Relaxed structures from a DFT study of P substituting for Al at the Σ5 (310)[001] symmetric tilt grain boundary in CsCl-type RuAl

They can include metastable forms and reference structures, such as a clean host or a free molecule. Learned potentials proposed many of the starting structures, and made any amorphous part.

A periodic cell (Al77PRu78), relaxed in r2SCAN with the first 24 atoms held:
156
Lattice="8.9491 0 0 0 9.4332 0 0 0 25.0331" pbc="T T T"
Ru 1.492 8.683 0.612
Ru 4.475 8.683 0.612
Ru 7.458 8.683 0.612
Al 0 4.099 0.861
Al 2.983 4.099 0.861
Al 5.966 4.099 0.861
Ru 1.492 5.923 1.692
Ru 4.475 5.923 1.692
Ru 7.458 5.923 1.692
Al 0 0.98 1.961
Al 2.983 0.98 1.961
Al 5.966 0.98 1.961
Al 0 8.631 23.527
Al 2.983 8.631 23.527
Al 5.966 8.631 23.527
Ru 1.492 3.82 23.87
Ru 4.475 3.82 23.87
Ru 7.458 3.82 23.87
Al 0 1.786 24.472
Al 2.983 1.786 24.472
Al 5.966 1.786 24.472
Ru 0 6.539 24.729
Ru 2.983 6.539 24.729
Ru 5.966 6.539 24.729
Ru 1.492 2.956 2.542
Ru 4.475 2.956 2.543
Ru 7.458 2.956 2.542
Al 0 7.748 2.632
Al 2.983 7.748 2.632
Al 5.967 7.748 2.632
Al 0.001 4.805 3.621
Al 2.983 4.804 3.621
Al 5.967 4.804 3.621
Ru 1.491 0.098 3.684
Ru 4.475 0.099 3.683
Ru 7.458 0.098 3.684
Al 0.001 2.021 4.539
Al 2.982 2.021 4.541
Al 5.969 2.021 4.54
Ru 1.492 6.711 4.486
Ru 4.475 6.71 4.483
Ru 7.458 6.711 4.486
Ru 1.492 3.861 5.484
Ru 4.476 3.861 5.485
Ru 7.459 3.861 5.484
Al 0.001 8.543 5.546
Al 2.985 8.546 5.541
Al 5.965 8.546 5.542
Ru 1.489 1.025 6.435
Ru 4.476 1.027 6.431
Ru 7.463 1.024 6.435
Al 0.001 5.787 6.364
Al 2.983 5.785 6.362
Al 5.968 5.785 6.362
Al 0.002 2.866 7.388
Al 2.986 2.865 7.387
Al 5.967 2.864 7.387
Ru 1.5 7.621 7.409
Ru 4.476 7.612 7.403
Ru 7.452 7.62 7.409
Ru 1.497 4.798 8.225
Ru 4.477 4.809 8.225
Ru 7.457 4.798 8.225
Al 0.002 0.083 8.325
Al 2.98 0.1 8.304
Al 5.974 0.1 8.304
Al 0.002 6.583 9.206
Al 2.987 6.598 9.28
Al 5.967 6.598 9.28
Ru 1.487 1.945 9.361
Ru 7.468 1.945 9.361
Ru 4.477 1.958 9.358
Al 0.002 3.92 9.992
Al 2.988 3.914 9.981
Al 5.966 3.914 9.981
Ru 4.477 8.483 10.173
Ru 1.463 8.43 10.271
Ru 7.491 8.43 10.272
Al 2.978 0.803 11.042
Al 5.976 0.803 11.042
Al 0.003 0.808 11.092
Ru 1.488 5.607 11.308
Ru 4.477 5.579 11.33
Ru 7.466 5.607 11.308
P 0.003 7.412 11.754
Al 3.051 7.621 11.96
Al 5.903 7.622 11.961
Ru 3.014 2.947 12.208
Ru 5.938 2.947 12.208
Ru 8.948 2.953 12.229
Ru 4.478 0.813 13.155
Ru 1.522 0.905 13.177
Ru 7.432 0.906 13.178
Al 2.969 5.394 13.396
Al 5.984 5.394 13.397
Al 0.002 5.482 13.42
Ru 1.487 3.581 14.207
Ru 4.476 3.566 14.218
Ru 7.464 3.581 14.207
Al 0.001 8.379 14.186
Al 2.971 8.475 14.451
Al 5.982 8.475 14.451
Al 0.002 1.723 15.145
Ru 4.477 6.505 15.101
Al 2.984 1.727 15.17
Al 5.969 1.727 15.17
Ru 1.509 6.498 15.15
Ru 7.444 6.498 15.15
Ru 1.455 9.333 16.138
Ru 7.498 9.334 16.139
Al 0.002 4.642 16.156
Al 2.991 4.638 16.158
Al 5.962 4.638 16.159
Ru 4.477 9.35 16.179
Ru 1.49 2.735 17.01
Ru 4.476 2.731 17.017
Ru 7.463 2.735 17.01
Al 0.002 7.433 17.063
Al 2.986 7.447 17.077
Al 5.966 7.447 17.077
Al 0.002 0.879 18.043
Al 2.966 0.874 18.03
Al 5.986 0.874 18.03
Ru 1.494 5.575 18.029
Ru 4.476 5.58 18.02
Ru 7.459 5.574 18.029
Al 0.001 3.647 18.896
Al 2.985 3.647 18.895
Al 5.966 3.647 18.894
Ru 1.489 8.405 18.951
Ru 4.475 8.413 18.954
Ru 7.462 8.405 18.951
Ru 1.492 1.811 19.916
Ru 4.475 1.807 19.91
Ru 7.458 1.812 19.917
Al 0.001 6.553 19.917
Al 2.986 6.556 19.915
Al 5.965 6.556 19.915
Ru 1.492 4.613 20.764
Ru 4.475 4.614 20.762
Ru 7.457 4.612 20.764
Al 0 9.328 20.821
Al 2.982 9.329 20.822
Al 5.969 9.329 20.822
Al 0.001 2.826 21.812
Al 2.986 2.824 21.809
Al 5.964 2.824 21.809
Ru 1.491 7.452 21.869
Ru 4.475 7.453 21.87
Ru 7.458 7.452 21.87
Al 0 5.488 22.534
Al 2.984 5.489 22.534
Al 5.966 5.489 22.534
Ru 1.492 0.956 22.699
Ru 4.475 0.955 22.699
Ru 7.458 0.956 22.699

A slab (Al77PRu78, net moment 4.2 μB), relaxed in r2SCAN with the first 24 atoms held:
156
Lattice="8.9491 0 0 0 9.4332 0 0 0 37.64" pbc="T T F"
Al 0.002 8.624 17.707
Al 2.985 8.624 17.707
Al 5.968 8.624 17.707
Ru 1.493 3.805 18.046
Ru 4.476 3.805 18.046
Ru 7.459 3.805 18.046
Al 0.002 1.776 18.647
Al 2.985 1.776 18.647
Al 5.968 1.776 18.647
Ru 0.002 6.536 18.913
Ru 2.985 6.536 18.913
Ru 5.968 6.536 18.913
Ru 1.493 8.679 19.827
Ru 4.476 8.679 19.827
Ru 7.459 8.679 19.827
Al 0.002 4.094 20.071
Al 2.985 4.094 20.071
Al 5.968 4.094 20.071
Ru 1.493 5.921 20.908
Ru 4.476 5.921 20.908
Ru 7.459 5.921 20.908
Al 0.002 0.979 21.171
Al 2.985 0.979 21.171
Al 5.968 0.979 21.171
Ru 0.004 2.754 6.495
Ru 2.987 2.753 6.495
Ru 5.97 2.754 6.495
Ru 1.496 0.965 7.483
Ru 4.479 0.965 7.483
Ru 7.462 0.965 7.483
Al 0.003 5.383 7.597
Al 2.986 5.383 7.596
Al 5.968 5.383 7.597
Ru 1.494 3.552 8.397
Ru 4.477 3.552 8.397
Ru 7.46 3.552 8.397
Al 0.003 8.408 8.424
Al 2.986 8.408 8.424
Al 5.969 8.408 8.424
Ru 1.495 6.486 9.228
Ru 4.478 6.486 9.228
Ru 7.461 6.485 9.228
Al 0.003 1.701 9.443
Al 2.986 1.701 9.443
Al 5.969 1.701 9.443
Al 0.003 4.644 10.338
Al 2.986 4.644 10.338
Al 5.968 4.644 10.338
Ru 1.495 9.275 10.314
Ru 4.478 9.275 10.314
Ru 7.461 9.275 10.314
Ru 1.494 2.732 11.223
Ru 4.477 2.732 11.223
Ru 7.46 2.733 11.223
Al 0.003 7.4 11.211
Al 2.986 7.4 11.211
Al 5.969 7.4 11.211
Al 0.002 0.842 12.195
Al 2.986 0.842 12.195
Al 5.969 0.842 12.195
Ru 1.494 5.556 12.201
Ru 4.477 5.556 12.201
Ru 7.46 5.556 12.2
Al 0.002 3.637 13.1
Al 2.985 3.637 13.101
Al 5.968 3.637 13.1
Ru 1.494 8.379 13.116
Ru 4.477 8.379 13.116
Ru 7.46 8.379 13.116
Ru 1.493 1.782 14.085
Ru 4.476 1.782 14.085
Ru 7.459 1.782 14.085
Al 0.002 6.535 14.093
Al 2.985 6.535 14.093
Al 5.968 6.535 14.093
Ru 1.493 4.601 14.955
Ru 4.476 4.601 14.955
Ru 7.459 4.601 14.955
Al 0.002 9.305 14.993
Al 2.985 9.305 14.993
Al 5.968 9.305 14.993
Al 0.002 2.809 15.983
Al 2.985 2.809 15.983
Al 5.968 2.809 15.983
Ru 1.493 7.439 16.049
Ru 4.476 7.439 16.049
Ru 7.459 7.439 16.049
Al 0.002 5.479 16.721
Al 2.985 5.479 16.721
Al 5.968 5.479 16.721
Ru 1.494 0.942 16.872
Ru 4.476 0.942 16.872
Ru 7.46 0.942 16.872
Ru 1.493 2.96 21.757
Ru 4.476 2.959 21.756
Ru 7.46 2.96 21.757
Al 0.002 7.743 21.86
Al 2.985 7.743 21.86
Al 5.968 7.743 21.86
Al 0.002 4.819 22.831
Al 2.984 4.819 22.83
Al 5.969 4.819 22.831
Ru 1.493 0.103 22.896
Ru 4.476 0.104 22.895
Ru 7.459 0.103 22.896
Ru 1.492 6.716 23.724
Ru 4.476 6.715 23.721
Ru 7.46 6.716 23.724
Al 0.003 2.025 23.751
Al 2.982 2.026 23.75
Al 5.971 2.026 23.75
Ru 1.494 3.871 24.692
Ru 4.477 3.871 24.69
Ru 7.46 3.871 24.692
Al 0.002 8.561 24.756
Al 2.987 8.562 24.752
Al 5.966 8.562 24.752
Ru 4.478 1.046 25.645
Al 0.003 5.779 25.613
Al 2.983 5.778 25.609
Al 5.972 5.778 25.609
Ru 1.492 1.041 25.652
Ru 7.464 1.041 25.652
Al 0.004 2.916 26.588
Al 2.988 2.913 26.587
Al 5.967 2.912 26.587
Ru 1.5 7.646 26.617
Ru 4.478 7.634 26.611
Ru 7.455 7.646 26.617
Al 0.004 0.089 27.547
Al 2.987 0.094 27.53
Al 5.97 0.095 27.53
Ru 1.499 4.803 27.475
Ru 4.478 4.806 27.464
Ru 7.458 4.802 27.474
Al 0.003 6.643 28.401
Ru 1.498 2.002 28.539
Ru 4.478 2.001 28.549
Ru 7.459 2.003 28.54
Al 2.989 6.653 28.462
Al 5.967 6.652 28.463
Al 0.004 3.893 29.349
Al 2.995 3.886 29.338
Al 5.96 3.886 29.338
Ru 4.479 8.569 29.463
Ru 1.456 8.541 29.565
Ru 7.5 8.542 29.567
Al 2.979 0.947 30.174
Al 5.976 0.948 30.174
Al 0.004 1.016 30.171
Ru 1.475 5.72 30.336
Ru 4.478 5.668 30.349
Ru 7.483 5.718 30.335
P 0.002 7.332 30.949
Al 3.057 7.463 31.137
Al 5.9 7.46 31.137

A slab (Al77PRu78, net moment 4.2 μB), relaxed in r2SCAN with the first 24 atoms held:
156
Lattice="8.9491 0 0 0 9.4332 0 0 0 37.64" pbc="T T F"
Al 0.002 8.624 17.707
Al 2.985 8.624 17.707
Al 5.968 8.624 17.707
Ru 1.493 3.805 18.046
Ru 4.476 3.805 18.046
Ru 7.459 3.805 18.046
Al 0.002 1.776 18.647
Al 2.985 1.776 18.647
Al 5.968 1.776 18.647
Ru 0.002 6.536 18.913
Ru 2.985 6.536 18.913
Ru 5.968 6.536 18.913
Ru 1.493 8.679 19.827
Ru 4.476 8.679 19.827
Ru 7.459 8.679 19.827
Al 0.002 4.094 20.071
Al 2.985 4.094 20.071
Al 5.968 4.094 20.071
Ru 1.493 5.921 20.908
Ru 4.476 5.921 20.908
Ru 7.459 5.921 20.908
Al 0.002 0.979 21.171
Al 2.985 0.979 21.171
Al 5.968 0.979 21.171
Ru 0.005 2.754 6.496
Ru 2.987 2.754 6.495
Ru 5.969 2.754 6.496
Ru 1.497 0.965 7.484
Ru 4.477 0.965 7.484
Ru 7.461 0.965 7.483
Al 0.003 5.383 7.597
Al 2.985 5.384 7.596
Al 5.968 5.383 7.597
Ru 1.495 3.552 8.397
Ru 4.476 3.552 8.397
Ru 7.46 3.552 8.397
Al 0.003 8.408 8.424
Al 2.986 8.408 8.424
Al 5.969 8.408 8.424
Ru 1.494 6.485 9.228
Ru 4.478 6.486 9.228
Ru 7.461 6.485 9.228
Al 0.003 1.701 9.442
Al 2.986 1.7 9.444
Al 5.969 1.701 9.443
Al 0.002 4.644 10.338
Al 2.985 4.644 10.338
Al 5.968 4.644 10.338
Ru 1.494 9.275 10.315
Ru 4.478 9.275 10.315
Ru 7.46 9.275 10.314
Ru 1.494 2.732 11.223
Ru 4.477 2.732 11.223
Ru 7.46 2.732 11.223
Al 0.002 7.4 11.211
Al 2.986 7.4 11.211
Al 5.969 7.4 11.211
Al 0.002 0.842 12.195
Al 2.986 0.842 12.195
Al 5.969 0.842 12.195
Ru 1.494 5.556 12.201
Ru 4.477 5.556 12.201
Ru 7.46 5.556 12.201
Al 0.002 3.637 13.101
Al 2.985 3.637 13.101
Al 5.968 3.637 13.101
Ru 1.494 8.379 13.116
Ru 4.477 8.379 13.116
Ru 7.46 8.379 13.116
Ru 1.493 1.782 14.085
Ru 4.476 1.782 14.085
Ru 7.459 1.782 14.085
Al 0.002 6.535 14.093
Al 2.985 6.535 14.093
Al 5.968 6.535 14.093
Ru 1.493 4.601 14.955
Ru 4.476 4.601 14.955
Ru 7.459 4.601 14.955
Al 0.002 9.305 14.993
Al 2.985 9.305 14.993
Al 5.968 9.305 14.993
Al 0.002 2.809 15.983
Al 2.985 2.809 15.983
Al 5.968 2.809 15.983
Ru 1.493 7.439 16.049
Ru 4.476 7.439 16.049
Ru 7.459 7.439 16.049
Al 0.002 5.479 16.721
Al 2.985 5.479 16.721
Al 5.968 5.479 16.721
Ru 1.494 0.942 16.872
Ru 4.476 0.942 16.872
Ru 7.46 0.942 16.873
Ru 1.494 2.959 21.755
Ru 4.476 2.957 21.753
Ru 7.459 2.959 21.755
Al 0.002 7.747 21.856
Al 2.982 7.746 21.857
Al 5.97 7.746 21.856
Al 0.002 4.814 22.831
Al 2.987 4.814 22.829
Al 5.965 4.814 22.829
Ru 1.493 0.107 22.901
Ru 4.476 0.102 22.893
Ru 7.46 0.107 22.901
Ru 1.49 6.715 23.716
Ru 4.476 6.715 23.712
Ru 7.462 6.715 23.715
Al 0.002 2.025 23.755
Al 2.986 2.021 23.754
Al 5.967 2.021 23.754
Ru 1.499 3.869 24.688
Ru 4.476 3.865 24.692
Ru 7.454 3.869 24.688
Al 0.002 8.56 24.756
Al 2.989 8.56 24.752
Al 5.964 8.56 24.752
Al 0.002 5.774 25.602
Al 2.984 5.786 25.59
Al 5.97 5.787 25.59
Ru 1.496 1.037 25.67
Ru 4.477 1.04 25.654
Ru 7.459 1.037 25.67
Al 0.002 2.889 26.534
Al 2.974 2.899 26.596
Al 5.98 2.899 26.596
Ru 1.498 7.635 26.607
Ru 4.477 7.636 26.613
Ru 7.456 7.635 26.607
Ru 4.477 4.801 27.427
Al 2.975 0.087 27.545
Al 5.979 0.087 27.544
Ru 1.469 4.776 27.483
Ru 7.485 4.777 27.483
Al 0.003 0.112 27.555
Al 0.003 6.698 28.415
Ru 4.477 1.97 28.524
Al 2.987 6.629 28.453
Al 5.966 6.63 28.452
Ru 1.441 2.108 28.664
Ru 7.514 2.108 28.663
P 0.002 3.986 29.144
Al 3.086 3.88 29.325
Al 5.868 3.878 29.323
Ru 1.495 8.538 29.496
Ru 4.477 8.539 29.498
Ru 7.461 8.537 29.494
Al 0.002 0.869 30.241
Al 2.99 0.932 30.178
Al 5.965 0.931 30.176
Ru 1.446 5.545 30.253
Ru 7.508 5.545 30.254
Ru 4.479 5.671 30.348
Al 0.002 7.355 31.109
Al 2.949 7.386 31.118
Al 6.005 7.388 31.117

A slab (Al77PRu78, net moment 1.9 μB), relaxed in r2SCAN with the first 24 atoms held:
156
Lattice="8.9491 0 0 0 9.4332 0 0 0 37.64" pbc="T T F"
Al 0.002 8.624 17.707
Al 2.985 8.624 17.707
Al 5.968 8.624 17.707
Ru 1.493 3.805 18.046
Ru 4.476 3.805 18.046
Ru 7.459 3.805 18.046
Al 0.002 1.776 18.647
Al 2.985 1.776 18.647
Al 5.968 1.776 18.647
Ru 0.002 6.536 18.913
Ru 2.985 6.536 18.913
Ru 5.968 6.536 18.913
Ru 1.493 8.679 19.827
Ru 4.476 8.679 19.827
Ru 7.459 8.679 19.827
Al 0.002 4.094 20.071
Al 2.985 4.094 20.071
Al 5.968 4.094 20.071
Ru 1.493 5.921 20.908
Ru 4.476 5.921 20.908
Ru 7.459 5.921 20.908
Al 0.002 0.979 21.171
Al 2.985 0.979 21.171
Al 5.968 0.979 21.171
Ru 2.95 2.612 6.517
Ru 6.004 2.611 6.518
Ru 0.003 2.682 6.489
Ru 4.476 0.901 7.49
Al 0.001 5.31 7.533
Ru 1.411 0.84 7.565
Ru 7.546 0.837 7.565
Al 2.966 5.394 7.614
Al 5.986 5.394 7.614
Ru 4.476 3.553 8.334
Ru 1.492 3.545 8.386
Ru 7.46 3.544 8.386
Al 3.055 8.378 8.439
Al 5.897 8.378 8.439
P 0.001 8.468 8.629
Ru 1.435 6.561 9.151
Ru 7.517 6.56 9.152
Ru 4.476 6.454 9.254
Al 2.979 1.691 9.433
Al 5.974 1.69 9.432
Al 0.002 1.755 9.485
Al 0.001 4.646 10.321
Al 2.974 4.629 10.326
Al 5.978 4.629 10.326
Ru 1.467 9.245 10.288
Ru 7.486 9.246 10.289
Ru 4.476 9.275 10.34
Ru 1.499 2.725 11.232
Ru 4.476 2.726 11.205
Ru 7.453 2.725 11.231
Al 2.976 7.396 11.21
Al 5.976 7.396 11.21
Al 0.001 7.385 11.286
Al 0.002 0.835 12.201
Al 2.989 0.847 12.207
Al 5.963 0.847 12.208
Ru 1.497 5.549 12.186
Ru 7.455 5.549 12.186
Ru 4.476 5.556 12.189
Al 0.001 3.638 13.096
Al 2.994 3.637 13.097
Al 5.958 3.637 13.097
Ru 1.5 8.382 13.122
Ru 4.476 8.373 13.118
Ru 7.452 8.381 13.122
Ru 1.492 1.785 14.087
Ru 4.476 1.785 14.09
Ru 7.46 1.785 14.088
Al 0.001 6.535 14.089
Al 2.986 6.531 14.09
Al 5.965 6.531 14.09
Ru 1.493 4.603 14.95
Ru 7.459 4.603 14.95
Ru 4.476 4.601 14.957
Al 0.002 9.306 14.993
Al 2.988 9.306 14.996
Al 5.964 9.306 14.996
Al 0.002 2.812 15.985
Al 2.983 2.811 15.985
Al 5.97 2.811 15.985
Ru 1.494 7.44 16.048
Ru 7.459 7.44 16.048
Ru 4.476 7.438 16.052
Al 0.001 5.48 16.718
Al 2.983 5.479 16.72
Al 5.969 5.479 16.72
Ru 1.493 0.942 16.873
Ru 4.476 0.943 16.873
Ru 7.46 0.942 16.873
Ru 1.494 2.96 21.758
Ru 4.476 2.96 21.758
Ru 7.459 2.96 21.758
Al 0.001 7.744 21.859
Al 2.985 7.744 21.859
Al 5.968 7.744 21.859
Al 0.002 4.818 22.831
Al 2.985 4.818 22.831
Al 5.968 4.818 22.831
Ru 1.493 0.104 22.896
Ru 4.476 0.104 22.896
Ru 7.459 0.104 22.896
Ru 1.493 6.716 23.721
Ru 4.476 6.716 23.721
Ru 7.459 6.716 23.721
Al 0.002 2.025 23.753
Al 2.985 2.025 23.753
Al 5.968 2.025 23.753
Ru 1.494 3.871 24.693
Ru 4.477 3.871 24.693
Ru 7.46 3.871 24.693
Al 0.002 8.561 24.753
Al 2.985 8.561 24.753
Al 5.968 8.561 24.753
Al 0.003 5.782 25.607
Al 2.986 5.782 25.607
Al 5.969 5.782 25.607
Ru 1.494 1.042 25.653
Ru 4.477 1.042 25.653
Ru 7.46 1.042 25.653
Al 0.003 2.914 26.589
Al 2.986 2.914 26.589
Al 5.969 2.914 26.589
Ru 1.494 7.639 26.611
Ru 4.477 7.639 26.611
Ru 7.46 7.639 26.611
Al 0.004 0.091 27.541
Al 2.987 0.091 27.541
Al 5.97 0.091 27.541
Ru 1.495 4.809 27.464
Ru 4.478 4.809 27.464
Ru 7.461 4.81 27.464
Ru 1.496 2.013 28.548
Ru 4.479 2.013 28.548
Ru 7.462 2.013 28.548
Al 0.003 6.653 28.464
Al 2.986 6.653 28.464
Al 5.969 6.653 28.464
Al 0.004 3.894 29.334
Al 2.986 3.894 29.334
Al 5.97 3.894 29.334
Ru 1.495 8.554 29.495
Ru 4.479 8.554 29.495
Ru 7.462 8.554 29.495
Al 0.003 0.944 30.169
Al 2.986 0.944 30.169
Al 5.969 0.944 30.169
Ru 1.496 5.667 30.341
Ru 4.479 5.667 30.341
Ru 7.462 5.667 30.341
Al 0.003 7.441 31.14
Al 2.986 7.441 31.14
Al 5.969 7.441 31.14

A slab (Al77PRu78, net moment 1.8 μB), relaxed in r2SCAN with the first 24 atoms held:
156
Lattice="8.9491 0 0 0 9.4332 0 0 0 37.64" pbc="T T F"
Al 0.002 8.624 17.707
Al 2.985 8.624 17.707
Al 5.968 8.624 17.707
Ru 1.493 3.805 18.046
Ru 4.476 3.805 18.046
Ru 7.459 3.805 18.046
Al 0.002 1.776 18.647
Al 2.985 1.776 18.647
Al 5.968 1.776 18.647
Ru 0.002 6.536 18.913
Ru 2.985 6.536 18.913
Ru 5.968 6.536 18.913
Ru 1.493 8.679 19.827
Ru 4.476 8.679 19.827
Ru 7.459 8.679 19.827
Al 0.002 4.094 20.071
Al 2.985 4.094 20.071
Al 5.968 4.094 20.071
Ru 1.493 5.921 20.908
Ru 4.476 5.921 20.908
Ru 7.459 5.921 20.908
Al 0.002 0.979 21.171
Al 2.985 0.979 21.171
Al 5.968 0.979 21.171
Ru 2.954 2.725 6.535
Ru 6 2.724 6.536
Ru 0.004 2.819 6.469
Ru 4.477 0.944 7.468
Ru 1.396 1.003 7.612
Ru 7.561 1.003 7.612
Al 0.002 5.388 7.617
Al 2.96 5.389 7.623
Al 5.992 5.389 7.623
Ru 1.454 3.545 8.447
Ru 7.498 3.546 8.446
Ru 4.476 3.577 8.378
Al 0.002 8.337 8.38
Al 2.969 8.423 8.443
Al 5.985 8.423 8.443
Ru 1.497 6.5 9.247
Ru 4.477 6.5 9.231
Ru 7.457 6.5 9.247
Al 3.052 1.708 9.435
Al 5.902 1.708 9.435
P 0.002 1.656 9.504
Al 2.988 4.642 10.348
Al 5.965 4.642 10.348
Ru 1.448 9.342 10.291
Ru 4.477 9.27 10.33
Ru 7.506 9.342 10.292
Al 0.002 4.715 10.363
Ru 1.437 2.695 11.146
Ru 7.517 2.695 11.145
Ru 4.476 2.737 11.233
Al 0.002 7.423 11.223
Al 2.977 7.408 11.217
Al 5.976 7.408 11.217
Al 2.974 0.847 12.191
Al 5.979 0.847 12.191
Ru 1.497 5.552 12.206
Ru 4.477 5.559 12.203
Ru 7.456 5.552 12.206
Al 0.002 0.815 12.271
Al 0.002 3.628 13.083
Al 2.974 3.635 13.089
Al 5.978 3.634 13.09
Ru 1.5 8.372 13.12
Ru 4.476 8.385 13.116
Ru 7.453 8.372 13.12
Ru 1.499 1.79 14.086
Ru 4.476 1.786 14.078
Ru 7.454 1.79 14.086
Al 0.001 6.533 14.095
Al 2.991 6.535 14.098
Al 5.962 6.535 14.098
Ru 1.492 4.599 14.953
Ru 4.476 4.598 14.951
Ru 7.46 4.598 14.953
Al 0.002 9.307 14.994
Al 2.987 9.309 14.993
Al 5.966 9.308 14.993
Al 0.002 2.809 15.983
Al 2.987 2.809 15.985
Al 5.965 2.809 15.984
Ru 1.494 7.44 16.049
Ru 7.458 7.44 16.049
Ru 4.476 7.439 16.051
Al 0.002 5.479 16.72
Al 2.984 5.478 16.719
Al 5.968 5.478 16.719
Ru 1.494 0.943 16.872
Ru 4.476 0.942 16.873
Ru 7.46 0.943 16.872
Ru 1.494 2.959 21.758
Ru 4.476 2.96 21.758
Ru 7.459 2.96 21.758
Al 0.002 7.744 21.859
Al 2.984 7.744 21.859
Al 5.968 7.744 21.859
Al 0.002 4.818 22.831
Al 2.985 4.818 22.831
Al 5.968 4.818 22.831
Ru 1.493 0.104 22.896
Ru 4.476 0.104 22.896
Ru 7.459 0.104 22.896
Ru 1.493 6.716 23.721
Ru 4.476 6.716 23.72
Ru 7.459 6.716 23.721
Al 0.002 2.025 23.753
Al 2.985 2.025 23.753
Al 5.968 2.025 23.753
Ru 1.494 3.871 24.693
Ru 4.477 3.871 24.693
Ru 7.46 3.871 24.693
Al 0.002 8.561 24.753
Al 2.985 8.561 24.753
Al 5.968 8.561 24.753
Al 0.003 5.782 25.607
Al 2.986 5.782 25.607
Al 5.969 5.782 25.607
Ru 1.494 1.042 25.653
Ru 4.477 1.042 25.653
Ru 7.46 1.042 25.653
Al 0.003 2.914 26.589
Al 2.986 2.914 26.589
Al 5.969 2.914 26.589
Ru 1.494 7.639 26.612
Ru 4.477 7.639 26.612
Ru 7.46 7.639 26.612
Al 0.004 0.091 27.541
Al 2.987 0.091 27.541
Al 5.97 0.091 27.541
Ru 1.495 4.809 27.464
Ru 4.478 4.809 27.464
Ru 7.461 4.809 27.464
Ru 1.496 2.013 28.548
Ru 4.479 2.013 28.548
Ru 7.462 2.013 28.548
Al 0.003 6.652 28.464
Al 2.986 6.652 28.464
Al 5.969 6.652 28.464
Al 0.004 3.894 29.334
Al 2.987 3.894 29.334
Al 5.97 3.894 29.334
Ru 1.496 8.554 29.495
Ru 4.479 8.554 29.495
Ru 7.462 8.554 29.495
Al 0.003 0.944 30.169
Al 2.986 0.944 30.169
Al 5.969 0.944 30.169
Ru 1.496 5.667 30.341
Ru 4.479 5.667 30.341
Ru 7.462 5.667 30.341
Al 0.003 7.44 31.14
Al 2.986 7.44 31.14
Al 5.969 7.44 31.14
